Relaxed crystal structures

CaNiF5 (Immm), relaxed in r2SCAN+U:
{"group": "Immm", "cell": {"a": 3.921, "b": 6.18, "c": 7.966}, "sites": [["Ni", "2a", 0, 0, 0], ["Ca", "2c", 0.5, 0.5, 0], ["F", "2b", 0.5, 0, 0], ["F", "4g", 0, 0.2975, 0], ["F", "4i", 0, 0, 0.2235]]}

Li2NiF5 (C2/m), relaxed in r2SCAN+U:
{"group": "I2/m", "cell": {"a": 7.026, "b": 3.98, "c": 5.988, "beta": 90.84}, "sites": [["Ni", "2a", 0, 0, 0], ["F", "2b", 0, 0.5, 0], ["F", "4i", 0.2487, 0, 0.0848], ["F", "4i", 0.9438, 0, 0.2919], ["Li", "4i", 0.3032, 0.5, 0.0606]]}

Ca2NiF7 (C2/m), relaxed in r2SCAN+U:
{"group": "C2/m", "cell": {"a": 9.224, "b": 3.864, "c": 7.727, "beta": 94}, "sites": [["Ni", "2a", 0, 0, 0], ["F", "2b", 0, 0.5, 0], ["F", "4i", 0.1812, 0, 0.1109], ["F", "4i", 0.9251, 0, 0.2091], ["F", "4i", 0.1634, 0, 0.4484], ["Ca", "4i", 0.1946, 0.5, 0.2999]]}

Li3NiF6 (C2/m), relaxed in r2SCAN+U:
{"group": "C2/m", "cell": {"a": 9.118, "b": 3.934, "c": 5.857, "beta": 107.73}, "sites": [["Ni", "2a", 0, 0, 0], ["F", "2b", 0, 0.5, 0], ["Li", "2c", 0, 0, 0.5], ["F", "2d", 0, 0.5, 0.5], ["F", "4i", 0.1494, 0, 0.8451], ["F", "4i", 0.1456, 0, 0.2835], ["Li", "4i", 0.1609, 0.5, 0.7789]]}

NiF3 (P6/mmm), relaxed in r2SCAN+U:
{"group": "P6/mmm", "cell": {"a": 7.125, "c": 3.723}, "sites": [["Ni", "3f", 0.5, 0, 0], ["F", "3g", 0.5, 0, 0.5], ["F", "6l", 0.2067, 0.4134, 0]]}
